Relaxed structures from a DFT study of the reaction O-MoCl4* + AlMe3 → O-MoMeCl3* + AlMe2Cl (ligand swap with a co-reactant; following O-H* + MoCl5 → O-MoCl4* + HCl; the grafted Mo is bonded to one O of the surface) on α-cristobalite SiO2(101) with 4.9 single silanols per nm²

They can include metastable forms and reference structures, such as a clean host or a free molecule. Learned potentials proposed many of the starting structures, and made any amorphous part.

A slab (AlC3Cl4H24MoO64Si32, net moment 1 μB), relaxed in r2SCAN+rVV10 with the first 40 atoms held:
129
Lattice="12.8567 0 0 -2.0524 12.6918 0 0 0 30" pbc="T T F"
H 7.08 2.814 6
H 3.353 5.987 6
H -0.375 9.16 6
H 8.755 12.333 6
H 1.73 0.184 6.474
H 10.859 3.357 6.474
H 7.132 6.53 6.474
H 3.405 9.703 6.474
O 5.86 1.102 7.332
O 2.133 4.275 7.332
O 11.262 7.448 7.332
O 7.535 10.621 7.332
Si 6.589 2.542 7.355
Si 2.862 5.715 7.355
Si -0.866 8.888 7.355
Si 8.264 12.061 7.355
Si 2.254 0.294 7.843
O 9.266 0.518 7.774
Si 11.383 3.467 7.843
O 5.539 3.691 7.774
Si 7.656 6.64 7.843
O 1.812 6.864 7.774
Si 3.929 9.813 7.843
O 10.942 10.037 7.774
O 0 2.816 7.898
O 9.129 5.989 7.898
O 5.402 9.162 7.898
O 1.675 12.335 7.898
Si 5.232 0.017 8.345
O 2.383 1.84 8.29
Si 1.505 3.19 8.345
O 11.512 5.013 8.29
Si 10.634 6.363 8.345
O 7.785 8.186 8.29
Si 6.907 9.536 8.345
O 4.058 11.358 8.29
O 7.806 2.577 8.414
O 4.078 5.75 8.414
O 0.351 8.923 8.414
O 9.48 12.096 8.414
Si 10.777 11.245 8.832
Si 9.106 1.72 8.856
O 10.409 2.674 8.863
Si 5.378 4.893 8.855
O 6.681 5.849 8.863
Si 1.646 8.062 8.853
O 2.95 9.019 8.866
O -0.769 12.186 8.868
O 1.542 3.834 9.82
O 10.692 7.012 9.818
O 5.232 0.603 9.855
O 6.959 10.121 9.853
O 1.419 7.479 10.342
O 10.506 10.681 10.314
O 8.924 1.166 10.362
O 5.203 4.325 10.356
O 0.188 2.095 11.231
O 9.296 5.26 11.178
Si 0.923 3.537 11.276
Si 10.056 6.683 11.253
O 5.447 8.499 11.271
Si 6.301 9.868 11.305
Si 4.661 0.375 11.35
O 1.843 11.636 11.404
O -0.15 4.689 11.64
O 8.993 7.854 11.616
O 3.642 1.566 11.729
O 5.36 11.121 11.657
O -0.306 10.149 11.835
Si 11.101 10.848 11.799
Si 9.467 1.338 11.883
Si 5.718 4.526 11.881
Si 1.945 7.597 11.868
O 10.946 0.711 12.032
O 3.421 6.975 11.997
O 7.199 3.912 12.074
O 9.58 2.895 12.311
Si 8.741 4.272 12.347
O 5.83 6.086 12.283
O 2.055 9.155 12.312
Si 1.18 10.502 12.336
O -1.584 12.378 12.271
O 5.867 0.405 12.425
Si 12.485 1.07 12.358
O 2.102 3.59 12.373
O 11.203 6.717 12.384
Si 4.928 7.422 12.377
O 7.457 9.774 12.453
Si 8.853 9.032 12.694
Si 3.413 2.753 12.818
O 4.703 3.729 12.847
Si -0.357 5.827 12.774
O 0.938 6.787 12.833
O 10.057 10.082 12.768
Si 5.135 12.238 12.808
O 8.455 0.55 12.86
O -0.211 1.76 13.817
O 8.927 5.049 13.775
O 5.109 8.002 13.871
O 1.151 11.084 13.866
H 4.751 8.86 14.126
H 9.798 4.961 14.189
O -0.74 5.14 14.196
H 8.703 7.358 14.232
O 8.966 8.295 14.202
O 4.946 11.427 14.191
O 3.048 2.187 14.282
H 0.526 1.467 14.371
H -0.335 4.29 14.404
H 3.658 1.655 14.807
Cl -0.698 9.062 14.916
H 4.411 11.788 14.909
H 9.333 11.283 15.386
Al 10.05 8.844 15.733
Mo 1.073 11.026 15.708
Cl 2.75 9.45 15.978
Cl -0.632 12.555 16.078
Cl 4.674 0.001 16.198
H 10.584 6.394 16.238
C 9.263 10.555 16.199
H 8.199 10.421 16.425
C 10.032 7.187 16.752
H 9.021 6.819 16.951
H 9.72 11.023 17.073
C 0.302 10.109 17.471
H 0.563 9.066 17.606
H 10.516 7.313 17.726
H -0.745 10.312 17.672
H 0.938 10.75 18.112

A slab (AlC3Cl4H24MoO64Si32, net moment 1 μB), relaxed in r2SCAN+rVV10 with the first 40 atoms held:
129
Lattice="12.8567 0 0 -2.0524 12.6918 0 0 0 30" pbc="T T F"
H 7.08 2.814 6
H 3.353 5.987 6
H -0.375 9.16 6
H 8.755 12.333 6
H 1.73 0.184 6.474
H 10.859 3.357 6.474
H 7.132 6.53 6.474
H 3.405 9.703 6.474
O 5.86 1.102 7.332
O 2.133 4.275 7.332
O 11.262 7.448 7.332
O 7.535 10.621 7.332
Si 6.589 2.542 7.355
Si 2.862 5.715 7.355
Si -0.866 8.888 7.355
Si 8.264 12.061 7.355
Si 2.254 0.294 7.843
O 9.266 0.518 7.774
Si 11.383 3.467 7.843
O 5.539 3.691 7.774
Si 7.656 6.64 7.843
O 1.812 6.864 7.774
Si 3.929 9.813 7.843
O 10.942 10.037 7.774
O 0 2.816 7.898
O 9.129 5.989 7.898
O 5.402 9.162 7.898
O 1.675 12.335 7.898
Si 5.232 0.017 8.345
O 2.383 1.84 8.29
Si 1.505 3.19 8.345
O 11.512 5.013 8.29
Si 10.634 6.363 8.345
O 7.785 8.186 8.29
Si 6.907 9.536 8.345
O 4.058 11.358 8.29
O 7.806 2.577 8.414
O 4.078 5.75 8.414
O 0.351 8.923 8.414
O 9.48 12.096 8.414
Si 10.777 11.24 8.846
Si 9.107 1.718 8.854
O 10.408 2.676 8.863
Si 5.377 4.893 8.855
O 6.68 5.847 8.864
Si 1.649 8.064 8.85
O 2.952 9.02 8.866
O -0.772 12.188 8.866
O 5.246 0.64 9.839
O 1.544 3.837 9.817
O 10.649 6.994 9.833
O 6.946 10.17 9.823
O 1.439 7.49 10.346
O 10.545 10.674 10.34
O 8.941 1.135 10.351
O 5.18 4.334 10.358
O 0.136 2.125 11.22
Si 4.633 0.396 11.311
Si 0.889 3.558 11.258
O 9.238 5.331 11.287
Si 10.019 6.747 11.296
O 5.494 8.51 11.258
Si 6.295 9.918 11.27
O 1.804 11.659 11.288
O -0.155 4.741 11.599
O 5.285 11.128 11.603
O 3.61 1.586 11.687
O 9.006 7.952 11.656
Si 9.442 1.341 11.879
Si 5.689 4.521 11.886
Si 1.956 7.644 11.871
Si 11.085 10.855 11.85
O 3.436 7.037 12.04
O -0.306 10.189 11.975
O 10.92 0.73 12.112
O 7.157 3.885 12.074
O 9.55 2.905 12.256
O 5.812 6.081 12.296
O 2.067 9.205 12.299
Si 1.216 10.571 12.323
O -1.605 12.407 12.267
O 5.811 0.402 12.417
Si 12.467 1.097 12.365
O 2.051 3.59 12.376
Si 8.691 4.266 12.387
O 11.203 6.756 12.401
Si 4.964 7.45 12.37
O 7.463 9.93 12.384
O 8.404 0.554 12.835
Si 3.372 2.754 12.791
O 4.653 3.736 12.848
Si -0.353 5.863 12.752
O 0.935 6.841 12.831
Si 8.794 9.103 12.777
O 10.066 10.096 12.844
Si 5.089 12.236 12.766
O -0.169 1.791 13.825
O 1.368 11.247 13.806
O 8.805 4.89 13.88
O 5.2 8.064 13.856
H 4.964 8.984 14.032
O 4.909 11.4 14.145
H 0.727 1.739 14.189
O 2.98 2.14 14.239
H 9.687 5.016 14.248
O -0.657 5.134 14.174
H -0.382 4.213 14.257
O 8.619 8.478 14.267
H 7.81 7.974 14.409
H 3.631 1.645 14.759
H 4.425 11.829 14.866
Cl -0.435 9.23 15.185
H 9.962 6.87 15.712
Mo 1.214 11.128 15.652
Cl 4.808 0.189 16.02
H 9.226 9.518 16.102
H 11.305 6.009 16.472
C 10.548 6.783 16.628
Cl -0.468 12.299 16.634
Cl 2.531 9.635 16.723
Al 11.431 8.465 17.033
C 9.604 9.852 17.064
H 10.103 10.811 17.131
H 9.886 6.463 17.436
H 9.145 9.457 17.963
C -0.544 9.004 18.682
H -0.3 10.066 18.733
H 0.392 8.445 18.78
H -1.169 8.759 19.545

A slab (AlC3Cl4H24MoO64Si32, net moment 1 μB), relaxed in r2SCAN+rVV10 with the first 40 atoms held:
129
Lattice="12.8567 0 0 -2.0524 12.6918 0 0 0 30" pbc="T T F"
H 7.08 2.814 6
H 3.353 5.987 6
H -0.375 9.16 6
H 8.755 12.333 6
H 1.73 0.184 6.474
H 10.859 3.357 6.474
H 7.132 6.53 6.474
H 3.405 9.703 6.474
O 5.86 1.102 7.332
O 2.133 4.275 7.332
O 11.262 7.448 7.332
O 7.535 10.621 7.332
Si 6.589 2.542 7.355
Si 2.862 5.715 7.355
Si -0.866 8.888 7.355
Si 8.264 12.061 7.355
Si 2.254 0.294 7.843
O 9.266 0.518 7.774
Si 11.383 3.467 7.843
O 5.539 3.691 7.774
Si 7.656 6.64 7.843
O 1.812 6.864 7.774
Si 3.929 9.813 7.843
O 10.942 10.037 7.774
O 0 2.816 7.898
O 9.129 5.989 7.898
O 5.402 9.162 7.898
O 1.675 12.335 7.898
Si 5.232 0.017 8.345
O 2.383 1.84 8.29
Si 1.505 3.19 8.345
O 11.512 5.013 8.29
Si 10.634 6.363 8.345
O 7.785 8.186 8.29
Si 6.907 9.536 8.345
O 4.058 11.358 8.29
O 7.806 2.577 8.414
O 4.078 5.75 8.414
O 0.351 8.923 8.414
O 9.48 12.096 8.414
Si 1.649 8.063 8.849
Si 10.776 11.24 8.844
Si 9.108 1.718 8.854
O 10.408 2.676 8.863
Si 5.377 4.893 8.856
O 6.68 5.847 8.864
O 2.949 9.023 8.867
O -0.77 12.186 8.866
O 1.535 3.852 9.81
O 10.645 7.006 9.826
O 6.966 10.161 9.824
O 5.24 0.622 9.851
O 1.441 7.482 10.342
O 10.54 10.673 10.334
O 8.938 1.136 10.35
O 5.185 4.331 10.36
O 0.158 2.132 11.22
Si 4.649 0.41 11.336
Si 0.888 3.576 11.256
O 9.25 5.345 11.291
Si 10.017 6.769 11.293
O 5.484 8.527 11.259
Si 6.311 9.92 11.272
O 1.8 11.685 11.367
O -0.165 4.744 11.614
O 5.311 11.153 11.566
O 3.638 1.607 11.711
O 9.004 7.97 11.657
Si 11.073 10.858 11.845
Si 9.456 1.35 11.873
Si 5.704 4.534 11.884
Si 1.964 7.627 11.866
O 3.445 7.028 12.031
O -0.316 10.177 11.956
O 10.934 0.736 12.089
O 7.168 3.891 12.075
O 9.562 2.914 12.243
O -1.591 12.411 12.249
O 5.83 6.095 12.279
O 2.073 9.199 12.277
Si 1.2 10.54 12.313
O 5.831 0.397 12.441
Si 12.48 1.1 12.357
O 2.07 3.632 12.353
Si 8.704 4.276 12.387
O 11.215 6.79 12.382
Si 4.97 7.456 12.367
O 7.457 9.923 12.405
O 8.422 0.565 12.839
Si 3.377 2.794 12.791
Si -0.363 5.88 12.756
O 0.945 6.833 12.831
Si 8.796 9.101 12.806
O 10.059 10.111 12.841
Si 5.123 12.233 12.751
O 4.667 3.761 12.859
O -0.169 1.793 13.817
O 8.819 4.888 13.882
O 5.191 8.058 13.857
O 1.256 11.104 13.878
H 4.975 8.982 14.035
O 4.966 11.342 14.101
H 0.718 1.727 14.197
O 2.947 2.199 14.239
H 9.701 5.085 14.219
O -0.714 5.18 14.18
H -0.399 4.28 14.321
O 8.673 8.47 14.286
H 7.883 7.955 14.478
H 3.549 1.64 14.743
H 4.541 11.721 14.876
Cl -0.562 9.006 15.18
Mo 0.879 10.684 15.609
Cl 4.674 0.002 15.853
Cl 2.607 9.207 15.989
Cl -0.845 12.165 16
H 0.182 9.942 17.57
C 0.901 10.696 17.937
Al 2.203 12.419 18.045
H 2.338 1.44 18.067
H 4.222 10.864 18.36
H 1.626 10.116 18.509
H 0.265 11.316 18.58
C 3.217 1.239 18.683
H 3.829 2.146 18.681
C 3.811 11.728 18.89
H 4.591 12.494 18.92
H 2.874 1.093 19.711
H 3.627 11.423 19.924

A slab (CCl3H18MoO64Si32, net moment 1 μB), relaxed in r2SCAN+rVV10 with the first 40 atoms held:
119
Lattice="12.8567 0 0 -2.0524 12.6918 0 0 0 30" pbc="T T F"
H 7.08 2.814 6
H 3.353 5.987 6
H -0.375 9.16 6
H 8.755 12.333 6
H 1.73 0.184 6.474
H 10.859 3.357 6.474
H 7.132 6.53 6.474
H 3.405 9.703 6.474
O 5.86 1.102 7.332
O 2.133 4.275 7.332
O 11.262 7.448 7.332
O 7.535 10.621 7.332
Si 6.589 2.542 7.355
Si 2.862 5.715 7.355
Si -0.866 8.888 7.355
Si 8.264 12.061 7.355
Si 2.254 0.294 7.843
O 9.266 0.518 7.774
Si 11.383 3.467 7.843
O 5.539 3.691 7.774
Si 7.656 6.64 7.843
O 1.812 6.864 7.774
Si 3.929 9.813 7.843
O 10.942 10.037 7.774
O 0 2.816 7.898
O 9.129 5.989 7.898
O 5.402 9.162 7.898
O 1.675 12.335 7.898
Si 5.232 0.017 8.345
O 2.383 1.84 8.29
Si 1.505 3.19 8.345
O 11.512 5.013 8.29
Si 10.634 6.363 8.345
O 7.785 8.186 8.29
Si 6.907 9.536 8.345
O 4.058 11.358 8.29
O 7.806 2.577 8.414
O 4.078 5.75 8.414
O 0.351 8.923 8.414
O 9.48 12.096 8.414
Si 1.649 8.063 8.848
Si 10.773 11.24 8.842
Si 9.107 1.718 8.853
O 10.408 2.675 8.863
Si 5.379 4.893 8.854
O 6.68 5.849 8.863
O 2.948 9.025 8.867
O -0.769 12.183 8.868
O 5.246 0.618 9.849
O 1.547 3.832 9.822
O 10.657 7.013 9.822
O 6.951 10.169 9.824
O 8.934 1.134 10.348
O 1.448 7.477 10.342
O 10.513 10.673 10.329
O 5.195 4.327 10.355
O 0.187 2.112 11.249
Si 4.668 0.42 11.339
Si 0.924 3.553 11.279
O 9.287 5.327 11.272
Si 10.041 6.756 11.291
O 5.5 8.533 11.274
Si 6.327 9.926 11.287
O 1.823 11.69 11.394
O -0.124 4.727 11.637
O 5.326 11.147 11.623
O 3.655 1.616 11.704
O 9.017 7.944 11.666
Si 11.08 10.832 11.827
Si 9.479 1.342 11.862
Si 5.739 4.533 11.87
Si 1.984 7.618 11.86
O -0.305 10.145 11.87
O 10.952 0.707 12.045
O 7.203 3.886 12.044
O 3.466 7.022 12.022
O 9.602 2.905 12.233
O 5.864 6.096 12.258
O 2.091 9.193 12.271
Si 1.193 10.516 12.274
O -1.574 12.376 12.259
O 5.856 0.426 12.432
Si 12.492 1.066 12.362
O 2.101 3.606 12.383
Si 8.738 4.264 12.371
O 11.242 6.777 12.373
Si 4.991 7.447 12.368
O 7.497 9.923 12.395
O 8.451 0.577 12.847
Si 3.429 2.79 12.808
Si -0.336 5.873 12.764
O 0.966 6.839 12.839
Si 8.818 9.081 12.811
O 10.104 10.066 12.848
Si 5.139 12.26 12.78
O 4.711 3.769 12.855
O -0.196 1.735 13.834
O 8.839 4.881 13.863
O 5.207 8.022 13.868
O 1.139 11.042 13.858
H 4.942 8.924 14.085
H 9.716 5.058 14.223
O -0.691 5.197 14.197
O 4.949 11.426 14.154
H 0.609 1.528 14.327
O 3.08 2.18 14.263
O 8.683 8.462 14.293
H -0.335 4.321 14.379
H 7.892 7.951 14.491
H 3.756 1.825 14.851
H 4.612 11.851 14.951
Mo 1.305 11.2 15.624
Cl 2.965 9.7 16.151
Cl -0.387 12.645 16.228
Cl 4.836 0.17 16.336
H 0.419 8.792 16.413
H -0.95 9.984 16.384
C 0.09 9.802 16.649
H 0.228 9.99 17.718

A slab (CCl3H18MoO64Si32, net moment 1 μB), relaxed in r2SCAN+rVV10 with the first 40 atoms held:
119
Lattice="12.8567 0 0 -2.0524 12.6918 0 0 0 30" pbc="T T F"
H 7.08 2.814 6
H 3.353 5.987 6
H -0.375 9.16 6
H 8.755 12.333 6
H 1.73 0.184 6.474
H 10.859 3.357 6.474
H 7.132 6.53 6.474
H 3.405 9.703 6.474
O 5.86 1.102 7.332
O 2.133 4.275 7.332
O 11.262 7.448 7.332
O 7.535 10.621 7.332
Si 6.589 2.542 7.355
Si 2.862 5.715 7.355
Si -0.866 8.888 7.355
Si 8.264 12.061 7.355
Si 2.254 0.294 7.843
O 9.266 0.518 7.774
Si 11.383 3.467 7.843
O 5.539 3.691 7.774
Si 7.656 6.64 7.843
O 1.812 6.864 7.774
Si 3.929 9.813 7.843
O 10.942 10.037 7.774
O 0 2.816 7.898
O 9.129 5.989 7.898
O 5.402 9.162 7.898
O 1.675 12.335 7.898
Si 5.232 0.017 8.345
O 2.383 1.84 8.29
Si 1.505 3.19 8.345
O 11.512 5.013 8.29
Si 10.634 6.363 8.345
O 7.785 8.186 8.29
Si 6.907 9.536 8.345
O 4.058 11.358 8.29
O 7.806 2.577 8.414
O 4.078 5.75 8.414
O 0.351 8.923 8.414
O 9.48 12.096 8.414
Si 1.646 8.062 8.848
Si 10.777 11.241 8.845
Si 9.107 1.719 8.855
O 10.409 2.674 8.863
Si 5.377 4.893 8.857
O 6.681 5.847 8.863
O 2.949 9.02 8.868
O -0.77 12.187 8.866
O 5.251 0.635 9.841
O 1.539 3.832 9.82
O 10.655 7.007 9.823
O 6.955 10.152 9.833
O 1.412 7.478 10.335
O 10.549 10.676 10.337
O 8.934 1.141 10.353
O 5.186 4.34 10.363
O 0.15 2.107 11.224
O 9.264 5.308 11.249
Si 4.644 0.389 11.313
Si 0.894 3.545 11.266
Si 10.021 6.739 11.281
O 5.49 8.494 11.26
Si 6.315 9.889 11.286
O 1.815 11.649 11.292
O -0.153 4.719 11.623
O 8.991 7.924 11.649
O 5.308 11.107 11.619
O 3.616 1.568 11.695
Si 9.443 1.339 11.881
Si 5.694 4.527 11.894
Si 1.946 7.609 11.854
Si 11.069 10.845 11.855
O 3.424 6.996 11.984
O -0.314 10.177 11.975
O 10.921 0.723 12.093
O 7.168 3.904 12.078
O 9.55 2.899 12.272
O 5.795 6.08 12.326
O 2.067 9.179 12.272
Si 1.214 10.534 12.275
O -1.605 12.394 12.282
O 5.817 0.377 12.422
Si 12.466 1.086 12.368
O 2.064 3.576 12.376
Si 8.708 4.275 12.374
O 11.208 6.756 12.377
Si 4.932 7.444 12.368
O 7.458 9.87 12.423
O 8.408 0.548 12.838
Si 3.383 2.744 12.796
O 4.67 3.717 12.849
Si -0.365 5.856 12.761
O 0.934 6.823 12.834
Si 8.805 9.05 12.807
O 10.049 10.082 12.828
Si 5.104 12.22 12.771
O -0.192 1.785 13.826
O 8.845 4.945 13.846
O 1.349 11.177 13.804
O 5.049 8.078 13.853
H 5.035 9.034 13.977
H 0.683 1.709 14.23
O 2.999 2.128 14.245
H 9.737 5.053 14.201
O -0.718 5.155 14.183
O 4.909 11.391 14.155
H -0.404 4.255 14.324
O 8.722 8.403 14.28
H 8.188 7.614 14.403
H 3.662 1.689 14.796
H 4.444 11.833 14.88
Cl -0.616 9.56 15.439
Mo 0.975 11.194 15.564
Cl 4.747 0.099 16.049
H 3.067 9.764 16.085
Cl -0.475 12.549 16.643
C 2.158 9.881 16.687
H 1.679 8.922 16.86
H 2.431 10.38 17.619

A slab (CCl3H18MoO64Si32, net moment 1 μB), relaxed in r2SCAN+rVV10 with the first 40 atoms held:
119
Lattice="12.8567 0 0 -2.0524 12.6918 0 0 0 30" pbc="T T F"
H 7.08 2.814 6
H 3.353 5.987 6
H -0.375 9.16 6
H 8.755 12.333 6
H 1.73 0.184 6.474
H 10.859 3.357 6.474
H 7.132 6.53 6.474
H 3.405 9.703 6.474
O 5.86 1.102 7.332
O 2.133 4.275 7.332
O 11.262 7.448 7.332
O 7.535 10.621 7.332
Si 6.589 2.542 7.355
Si 2.862 5.715 7.355
Si -0.866 8.888 7.355
Si 8.264 12.061 7.355
Si 2.254 0.294 7.843
O 9.266 0.518 7.774
Si 11.383 3.467 7.843
O 5.539 3.691 7.774
Si 7.656 6.64 7.843
O 1.812 6.864 7.774
Si 3.929 9.813 7.843
O 10.942 10.037 7.774
O 0 2.816 7.898
O 9.129 5.989 7.898
O 5.402 9.162 7.898
O 1.675 12.335 7.898
Si 5.232 0.017 8.345
O 2.383 1.84 8.29
Si 1.505 3.19 8.345
O 11.512 5.013 8.29
Si 10.634 6.363 8.345
O 7.785 8.186 8.29
Si 6.907 9.536 8.345
O 4.058 11.358 8.29
O 7.806 2.577 8.414
O 4.078 5.75 8.414
O 0.351 8.923 8.414
O 9.48 12.096 8.414
Si 1.647 8.063 8.847
Si 10.777 11.241 8.845
Si 9.107 1.718 8.854
O 10.408 2.675 8.863
Si 5.377 4.893 8.856
O 6.68 5.847 8.863
O 2.949 9.021 8.868
O -0.77 12.187 8.866
O 5.251 0.636 9.84
O 1.539 3.833 9.82
O 10.651 7.006 9.824
O 6.953 10.158 9.831
O 1.42 7.476 10.335
O 10.553 10.677 10.338
O 8.933 1.136 10.35
O 5.185 4.337 10.361
O 0.153 2.112 11.23
Si 4.647 0.397 11.314
Si 0.896 3.55 11.268
O 9.268 5.313 11.266
Si 10.023 6.745 11.287
O 5.493 8.497 11.255
Si 6.313 9.894 11.283
O 1.816 11.658 11.302
O -0.148 4.726 11.625
O 5.302 11.108 11.62
O 3.62 1.577 11.694
O 8.996 7.931 11.657
Si 9.448 1.335 11.876
Si 5.702 4.523 11.888
Si 1.955 7.612 11.853
Si 11.074 10.847 11.855
O 3.433 7.001 11.993
O -0.308 10.178 11.978
O 10.926 0.717 12.084
O 7.173 3.893 12.067
O 9.557 2.896 12.263
O 5.81 6.079 12.313
O 2.077 9.183 12.264
Si 1.219 10.534 12.276
O -1.598 12.396 12.282
O 5.822 0.388 12.421
Si 12.468 1.086 12.368
O 2.07 3.585 12.375
Si 8.711 4.268 12.378
O 11.216 6.766 12.378
Si 4.948 7.441 12.363
O 7.46 9.882 12.416
O 8.415 0.545 12.837
Si 3.388 2.753 12.796
O 4.676 3.724 12.85
Si -0.359 5.864 12.762
O 0.942 6.83 12.835
Si 8.804 9.063 12.809
O 10.057 10.084 12.831
Si 5.105 12.225 12.771
O -0.2 1.782 13.828
O 1.356 11.158 13.815
O 8.829 4.914 13.859
O 5.098 8.067 13.851
H 5.002 9.017 13.987
H 0.665 1.687 14.249
O 3.006 2.136 14.245
H 9.713 5.066 14.213
O -0.708 5.168 14.187
O 4.903 11.4 14.156
H -0.396 4.268 14.331
O 8.712 8.431 14.288
H 8.042 7.763 14.456
H 3.672 1.711 14.803
H 4.437 11.845 14.878
Cl -0.667 9.629 15.491
Mo 0.956 11.233 15.565
Cl 4.74 0.115 16.065
H 3.14 10.027 16.493
Cl -0.485 12.644 16.598
H 1.736 8.9 16.676
C 2.085 9.926 16.75
H 1.941 10.307 17.768

A slab (CCl3H18MoO64Si32, net moment 1 μB), relaxed in r2SCAN+rVV10 with the first 40 atoms held:
119
Lattice="12.8567 0 0 -2.0524 12.6918 0 0 0 30" pbc="T T F"
H 7.08 2.814 6
H 3.353 5.987 6
H -0.375 9.16 6
H 8.755 12.333 6
H 1.73 0.184 6.474
H 10.859 3.357 6.474
H 7.132 6.53 6.474
H 3.405 9.703 6.474
O 5.86 1.102 7.332
O 2.133 4.275 7.332
O 11.262 7.448 7.332
O 7.535 10.621 7.332
Si 6.589 2.542 7.355
Si 2.862 5.715 7.355
Si -0.866 8.888 7.355
Si 8.264 12.061 7.355
Si 2.254 0.294 7.843
O 9.266 0.518 7.774
Si 11.383 3.467 7.843
O 5.539 3.691 7.774
Si 7.656 6.64 7.843
O 1.812 6.864 7.774
Si 3.929 9.813 7.843
O 10.942 10.037 7.774
O 0 2.816 7.898
O 9.129 5.989 7.898
O 5.402 9.162 7.898
O 1.675 12.335 7.898
Si 5.232 0.017 8.345
O 2.383 1.84 8.29
Si 1.505 3.19 8.345
O 11.512 5.013 8.29
Si 10.634 6.363 8.345
O 7.785 8.186 8.29
Si 6.907 9.536 8.345
O 4.058 11.358 8.29
O 7.806 2.577 8.414
O 4.078 5.75 8.414
O 0.351 8.923 8.414
O 9.48 12.096 8.414
Si 1.649 8.064 8.85
Si 10.774 11.239 8.843
Si 9.108 1.718 8.855
O 10.408 2.676 8.863
Si 5.377 4.893 8.856
O 6.68 5.847 8.864
O 2.95 9.023 8.867
O -0.771 12.185 8.867
O 5.259 0.641 9.838
O 1.536 3.834 9.821
O 10.646 7.003 9.826
O 6.953 10.161 9.827
O 1.438 7.495 10.347
O 10.528 10.662 10.327
O 8.945 1.133 10.352
O 5.181 4.33 10.358
O 0.143 2.117 11.227
Si 4.648 0.394 11.307
Si 0.89 3.553 11.267
O 9.26 5.324 11.282
Si 10.021 6.752 11.292
O 5.509 8.501 11.266
Si 6.319 9.904 11.282
O 1.815 11.655 11.274
O -0.149 4.73 11.633
O 5.301 11.115 11.608
O 3.617 1.572 11.688
O 9 7.945 11.662
Si 11.072 10.836 11.834
Si 9.449 1.338 11.881
Si 5.7 4.514 11.885
Si 1.963 7.63 11.871
O -0.311 10.164 11.921
O 3.444 7.033 12.026
O 10.925 0.721 12.113
O 7.169 3.881 12.061
O -1.597 12.388 12.241
O 9.558 2.9 12.257
O 5.813 6.07 12.303
O 2.071 9.201 12.302
Si 1.203 10.546 12.254
O 5.812 0.376 12.425
Si 12.475 1.078 12.362
O 2.062 3.577 12.379
Si 8.703 4.267 12.383
O 11.219 6.775 12.378
Si 4.971 7.443 12.376
O 7.475 9.914 12.404
O 8.405 0.554 12.836
Si 3.384 2.744 12.79
O 4.67 3.717 12.847
Si -0.357 5.875 12.766
O 0.949 6.832 12.834
Si 8.805 9.079 12.811
O 10.078 10.078 12.841
Si 5.104 12.222 12.767
O -0.149 1.743 13.831
O 1.247 11.238 13.773
O 8.804 4.894 13.872
O 5.179 8.048 13.865
H 4.991 8.977 14.044
H 0.765 1.752 14.149
O 4.918 11.377 14.141
O 2.996 2.119 14.238
H 9.68 5.09 14.225
O -0.713 5.19 14.194
O 8.679 8.456 14.292
H -0.374 4.306 14.366
H 7.901 7.926 14.488
H 3.65 1.615 14.745
H 4.525 11.815 14.908
Cl -0.146 9.128 15.448
Mo 1.302 10.898 15.54
Cl 4.748 0.082 16.04
H -1.156 11.588 16.364
H 2.022 0.307 16.548
C -0.158 11.922 16.64
Cl 2.794 9.626 16.666
H 0.057 11.621 17.673
